Relaxed surfaces of Ni3Pt5 (P-1)

Miller indices refer to the conventional cell with roughly a = 7.2 Å, b = 7.2 Å, c = 8.8 Å, alpha = 83.3°, beta = 83.3°, gamma = 98.2°. A slab's termination, or an adsorbate's site, needn't be the most stable one. Unless it was free, the lattice is the bulk crystal's, which may come from another functional.

A (001) slab (24 Ni and 40 Pt atoms), relaxed in r2SCAN:
64
Lattice="7.1663 0 0 1.0186 7.1075 0 0 0 29.3108" pbc="T T F"
Pt 5.14 0.306 7.108
Pt 2.573 1.191 7.131
Pt 4.611 2.96 7.138
Pt 6.679 4.726 7.137
Pt 4.107 5.613 7.133
Pt 1.539 6.506 7.148
Pt 7.179 2.077 7.161
Pt 2.064 3.846 7.192
Ni 4.197 1.45 9.213
Ni 1.535 2.275 9.225
Ni 6.073 3.218 9.224
Ni 6.653 0.597 9.327
Ni 3.625 4.199 9.27
Ni 1.019 5.062 9.31
Pt 5.745 5.949 9.417
Pt 3.049 6.82 9.436
Pt 3.135 2.632 11.162
Pt 7.614 3.489 11.18
Ni 3.653 0.061 11.337
Ni 5.681 1.741 11.266
Ni 5.158 4.371 11.271
Ni 2.554 5.254 11.308
Ni 0.969 0.893 11.366
Ni 7.296 6.221 11.352
Pt 5.164 0.259 13.413
Pt 2.598 1.146 13.442
Pt 4.652 2.935 13.448
Pt 4.131 5.599 13.384
Pt 1.585 6.48 13.437
Pt 7.197 2.035 13.478
Pt 2.083 3.828 13.468
Pt 6.683 4.723 13.456
Pt 4.15 1.467 15.832
Pt 3.116 6.781 15.842
Pt 6.695 0.567 15.862
Pt 1.582 2.355 15.869
Pt 6.182 3.242 15.897
Pt 3.614 4.129 15.873
Pt 1.068 5.01 15.926
Pt 5.683 5.886 15.855
Ni 3.212 2.608 17.944
Ni 5.666 1.76 18.045
Ni 0.527 3.439 17.972
Ni 5.068 4.388 17.959
Ni 2.645 5.357 18.002
Ni 7.208 6.24 18.038
Pt 3.734 0.013 18.131
Pt 1.047 0.87 18.149
Pt 2.151 3.79 19.873
Pt 6.621 4.661 19.891
Ni 4.694 2.905 19.985
Ni 4.18 5.547 20.002
Ni 1.575 6.41 20.041
Ni 5.276 0.283 20.088
Ni 2.648 1.228 20.086
Ni 7.152 2.052 20.099
Pt 3.137 6.761 22.119
Pt 6.738 0.54 22.173
Pt 4.17 1.424 22.15
Pt 1.609 2.311 22.181
Pt 6.209 3.196 22.203
Pt 3.662 4.103 22.164
Pt 1.093 4.995 22.18
Pt 5.688 5.882 22.175

A (001) slab with H added as an adsorbate (1 H, 24 Ni and 40 Pt atoms, net moment 0.3 μB), relaxed in r2SCAN with the first 32 atoms held:
65
Lattice="7.1663 0 0 1.0186 7.1075 0 0 0 29.3108" pbc="T T F"
Pt 5.14 0.306 5.858
Pt 2.573 1.191 5.881
Pt 7.179 2.077 5.911
Pt 4.611 2.96 5.888
Pt 2.064 3.846 5.942
Pt 6.679 4.726 5.887
Pt 4.107 5.613 5.883
Pt 1.539 6.506 5.898
Ni 4.197 1.45 7.963
Ni 1.535 2.275 7.975
Ni 6.073 3.218 7.974
Ni 3.625 4.199 8.02
Ni 6.653 0.597 8.077
Ni 1.019 5.062 8.06
Pt 5.745 5.949 8.167
Pt 3.049 6.82 8.186
Pt 3.135 2.632 9.912
Pt 7.614 3.489 9.93
Ni 5.681 1.741 10.016
Ni 5.158 4.371 10.021
Ni 3.653 0.061 10.087
Ni 0.969 0.893 10.116
Ni 2.554 5.254 10.058
Ni 7.296 6.221 10.102
Pt 4.131 5.599 12.134
Pt 5.164 0.259 12.163
Pt 2.598 1.146 12.192
Pt 7.197 2.035 12.228
Pt 4.652 2.935 12.198
Pt 2.083 3.828 12.218
Pt 6.683 4.723 12.206
Pt 1.585 6.48 12.187
Pt 6.7 0.564 14.613
Pt 4.157 1.464 14.585
Pt 1.587 2.354 14.621
Pt 6.188 3.241 14.649
Pt 3.621 4.126 14.625
Pt 5.688 5.883 14.603
Pt 3.121 6.779 14.59
Pt 1.074 5.006 14.676
Ni 3.212 2.61 16.693
Ni 0.525 3.451 16.725
Ni 5.081 4.389 16.717
Ni 2.651 5.346 16.744
Ni 5.669 1.762 16.789
Ni 7.208 6.231 16.785
Pt 3.739 0.005 16.874
Pt 1.056 0.86 16.89
Pt 2.164 3.791 18.629
Ni 4.695 2.916 18.734
Pt 6.623 4.668 18.664
Ni 5.293 0.275 18.817
Ni 2.66 1.227 18.822
Ni 7.157 2.055 18.827
Ni 4.173 5.541 18.754
Ni 1.591 6.405 18.785
Pt 6.748 0.536 20.904
Pt 4.175 1.41 20.884
Pt 1.617 2.305 20.91
Pt 1.116 5 20.924
Pt 3.139 6.773 20.862
Pt 6.244 3.165 20.989
Pt 3.636 4.092 20.959
Pt 5.712 5.912 20.977
H 5.137 4.406 21.877

A (001) slab with H added as an adsorbate (1 H, 24 Ni and 40 Pt atoms, net moment 0.3 μB), relaxed in r2SCAN with the first 32 atoms held:
65
Lattice="7.1663 0 0 1.0186 7.1075 0 0 0 29.3108" pbc="T T F"
Pt 5.14 0.306 5.858
Pt 2.573 1.191 5.881
Pt 7.179 2.077 5.911
Pt 4.611 2.96 5.888
Pt 2.064 3.846 5.942
Pt 6.679 4.726 5.887
Pt 4.107 5.613 5.883
Pt 1.539 6.506 5.898
Ni 4.197 1.45 7.963
Ni 1.535 2.275 7.975
Ni 6.073 3.218 7.974
Ni 3.625 4.199 8.02
Ni 6.653 0.597 8.077
Ni 1.019 5.062 8.06
Pt 5.745 5.949 8.167
Pt 3.049 6.82 8.186
Pt 3.135 2.632 9.912
Pt 7.614 3.489 9.93
Ni 5.681 1.741 10.016
Ni 5.158 4.371 10.021
Ni 3.653 0.061 10.087
Ni 0.969 0.893 10.116
Ni 2.554 5.254 10.058
Ni 7.296 6.221 10.102
Pt 4.131 5.599 12.134
Pt 5.164 0.259 12.163
Pt 2.598 1.146 12.192
Pt 7.197 2.035 12.228
Pt 4.652 2.935 12.198
Pt 2.083 3.828 12.218
Pt 6.683 4.723 12.206
Pt 1.585 6.48 12.187
Pt 6.702 0.565 14.612
Pt 4.157 1.464 14.582
Pt 1.591 2.359 14.612
Pt 6.191 3.241 14.649
Pt 3.625 4.125 14.623
Pt 5.689 5.884 14.601
Pt 3.124 6.778 14.592
Pt 1.077 5.01 14.675
Ni 3.22 2.61 16.69
Ni 0.537 3.442 16.727
Ni 5.081 4.389 16.702
Ni 5.672 1.765 16.799
Ni 2.643 5.363 16.763
Ni 7.228 6.243 16.786
Pt 3.744 0.005 16.876
Pt 1.064 0.882 16.882
Pt 2.144 3.8 18.641
Ni 4.707 2.922 18.736
Pt 6.655 4.671 18.651
Ni 5.295 0.278 18.826
Ni 2.664 1.228 18.829
Ni 7.165 2.044 18.842
Ni 4.206 5.539 18.761
Ni 1.59 6.404 18.77
Pt 6.749 0.519 20.907
Pt 4.179 1.4 20.886
Pt 1.618 2.285 20.923
Pt 6.206 3.166 20.944
Pt 3.676 4.081 20.913
Pt 5.689 5.864 20.923
Pt 3.147 6.745 20.851
Pt 1.096 4.951 21.021
H 1.095 5.063 22.565

A (001) slab with S added as an adsorbate (24 Ni, 40 Pt and 1 S atoms, net moment 0.9 μB), relaxed in r2SCAN with the first 32 atoms held:
65
Lattice="7.1663 0 0 1.0186 7.1075 0 0 0 29.3108" pbc="T T F"
Pt 5.14 0.306 5.858
Pt 2.573 1.191 5.881
Pt 7.179 2.077 5.911
Pt 4.611 2.96 5.888
Pt 2.064 3.846 5.942
Pt 6.679 4.726 5.887
Pt 4.107 5.613 5.883
Pt 1.539 6.506 5.898
Ni 4.197 1.45 7.963
Ni 1.535 2.275 7.975
Ni 6.073 3.218 7.974
Ni 3.625 4.199 8.02
Ni 6.653 0.597 8.077
Ni 1.019 5.062 8.06
Pt 5.745 5.949 8.167
Pt 3.049 6.82 8.186
Pt 3.135 2.632 9.912
Pt 7.614 3.489 9.93
Ni 5.681 1.741 10.016
Ni 5.158 4.371 10.021
Ni 3.653 0.061 10.087
Ni 0.969 0.893 10.116
Ni 2.554 5.254 10.058
Ni 7.296 6.221 10.102
Pt 4.131 5.599 12.134
Pt 5.164 0.259 12.163
Pt 2.598 1.146 12.192
Pt 7.197 2.035 12.228
Pt 4.652 2.935 12.198
Pt 2.083 3.828 12.218
Pt 6.683 4.723 12.206
Pt 1.585 6.48 12.187
Pt 6.697 0.561 14.611
Pt 4.157 1.461 14.594
Pt 1.583 2.348 14.622
Pt 6.183 3.239 14.635
Pt 3.617 4.121 14.63
Pt 5.686 5.88 14.604
Pt 3.12 6.773 14.583
Pt 1.07 4.999 14.676
Ni 5.661 1.773 16.737
Ni 3.198 2.609 16.702
Ni 0.504 3.472 16.73
Ni 5.073 4.383 16.729
Ni 2.638 5.327 16.744
Ni 7.205 6.226 16.781
Pt 1.061 0.848 16.878
Pt 4.747 7.096 16.878
Ni 4.697 2.907 18.735
Pt 2.166 3.781 18.655
Pt 6.612 4.673 18.681
Ni 5.3 0.259 18.814
Ni 2.65 1.219 18.804
Ni 7.118 2.112 18.76
Ni 4.149 5.538 18.752
Ni 1.595 6.395 18.77
Pt 6.738 0.541 20.88
Pt 4.153 1.399 20.864
Pt 1.595 2.286 20.891
Pt 1.115 5.01 20.934
Pt 3.115 6.78 20.858
Pt 6.249 3.152 21.024
Pt 3.591 4.076 20.98
Pt 5.718 5.936 21.01
S 5.161 4.394 22.594

A (001) slab with S added as an adsorbate (24 Ni, 40 Pt and 1 S atoms, net moment 0.7 μB), relaxed in r2SCAN with the first 32 atoms held:
65
Lattice="7.1663 0 0 1.0186 7.1075 0 0 0 29.3108" pbc="T T F"
Pt 5.14 0.306 5.858
Pt 2.573 1.191 5.881
Pt 7.179 2.077 5.911
Pt 4.611 2.96 5.888
Pt 2.064 3.846 5.942
Pt 6.679 4.726 5.887
Pt 4.107 5.613 5.883
Pt 1.539 6.506 5.898
Ni 4.197 1.45 7.963
Ni 1.535 2.275 7.975
Ni 6.073 3.218 7.974
Ni 3.625 4.199 8.02
Ni 6.653 0.597 8.077
Ni 1.019 5.062 8.06
Pt 5.745 5.949 8.167
Pt 3.049 6.82 8.186
Pt 3.135 2.632 9.912
Pt 7.614 3.489 9.93
Ni 5.681 1.741 10.016
Ni 5.158 4.371 10.021
Ni 3.653 0.061 10.087
Ni 0.969 0.893 10.116
Ni 2.554 5.254 10.058
Ni 7.296 6.221 10.102
Pt 4.131 5.599 12.134
Pt 5.164 0.259 12.163
Pt 2.598 1.146 12.192
Pt 7.197 2.035 12.228
Pt 4.652 2.935 12.198
Pt 2.083 3.828 12.218
Pt 6.683 4.723 12.206
Pt 1.585 6.48 12.187
Pt 6.696 0.563 14.604
Pt 4.156 1.464 14.594
Pt 1.588 2.349 14.619
Pt 6.188 3.24 14.647
Pt 3.622 4.125 14.63
Pt 5.685 5.883 14.607
Pt 3.117 6.776 14.592
Pt 1.071 5.004 14.667
Ni 3.198 2.61 16.7
Ni 0.559 3.482 16.707
Ni 5.086 4.392 16.727
Ni 2.646 5.319 16.748
Ni 7.208 6.24 16.748
Ni 5.653 1.764 16.755
Pt 3.705 0.01 16.882
Pt 1.032 0.853 16.891
Ni 4.679 2.911 18.717
Pt 2.178 3.769 18.668
Pt 6.641 4.701 18.658
Ni 5.28 0.252 18.809
Ni 2.598 1.174 18.831
Ni 7.111 2.095 18.79
Ni 4.12 5.554 18.75
Ni 1.63 6.377 18.804
Pt 6.721 0.533 20.89
Pt 4.17 1.428 20.86
Pt 1.575 2.281 20.916
Pt 6.212 3.158 20.927
Pt 1.063 4.964 20.937
Pt 3.616 4.029 21.025
Pt 5.737 5.873 21.001
Pt 3.097 6.783 20.998
S 4.162 5.57 22.612

A (001) slab with S added as an adsorbate (24 Ni, 40 Pt and 1 S atoms, net moment 0.7 μB), relaxed in r2SCAN with the first 32 atoms held:
65
Lattice="7.1663 0 0 1.0186 7.1075 0 0 0 29.3108" pbc="T T F"
Pt 5.14 0.306 5.858
Pt 2.573 1.191 5.881
Pt 7.179 2.077 5.911
Pt 4.611 2.96 5.888
Pt 2.064 3.846 5.942
Pt 6.679 4.726 5.887
Pt 4.107 5.613 5.883
Pt 1.539 6.506 5.898
Ni 4.197 1.45 7.963
Ni 1.535 2.275 7.975
Ni 6.073 3.218 7.974
Ni 3.625 4.199 8.02
Ni 6.653 0.597 8.077
Ni 1.019 5.062 8.06
Pt 5.745 5.949 8.167
Pt 3.049 6.82 8.186
Pt 3.135 2.632 9.912
Pt 7.614 3.489 9.93
Ni 5.681 1.741 10.016
Ni 5.158 4.371 10.021
Ni 3.653 0.061 10.087
Ni 0.969 0.893 10.116
Ni 2.554 5.254 10.058
Ni 7.296 6.221 10.102
Pt 4.131 5.599 12.134
Pt 5.164 0.259 12.163
Pt 2.598 1.146 12.192
Pt 7.197 2.035 12.228
Pt 4.652 2.935 12.198
Pt 2.083 3.828 12.218
Pt 6.683 4.723 12.206
Pt 1.585 6.48 12.187
Pt 6.697 0.567 14.61
Pt 4.159 1.46 14.596
Pt 1.59 2.353 14.612
Pt 3.623 4.124 14.631
Pt 5.687 5.88 14.6
Pt 3.117 6.781 14.586
Pt 6.189 3.238 14.652
Pt 1.072 5.005 14.667
Ni 3.201 2.614 16.695
Ni 0.566 3.485 16.726
Ni 5.094 4.39 16.717
Ni 2.613 5.373 16.739
Ni 5.662 1.771 16.751
Ni 7.203 6.237 16.78
Pt 1.052 0.877 16.881
Pt 4.724 7.08 16.875
Pt 2.178 3.827 18.65
Ni 4.693 2.921 18.729
Pt 6.646 4.66 18.66
Ni 5.259 0.259 18.812
Ni 2.649 1.237 18.797
Ni 7.088 2.111 18.789
Ni 4.195 5.532 18.796
Ni 1.569 6.407 18.768
Pt 3.146 6.763 20.841
Pt 6.76 0.541 20.866
Pt 4.171 1.419 20.863
Pt 1.631 2.274 20.895
Pt 3.665 4.079 20.925
Pt 1.165 4.98 21.025
Pt 5.674 5.917 21.01
Pt 6.2 3.125 21.061
S 6.728 4.712 22.625
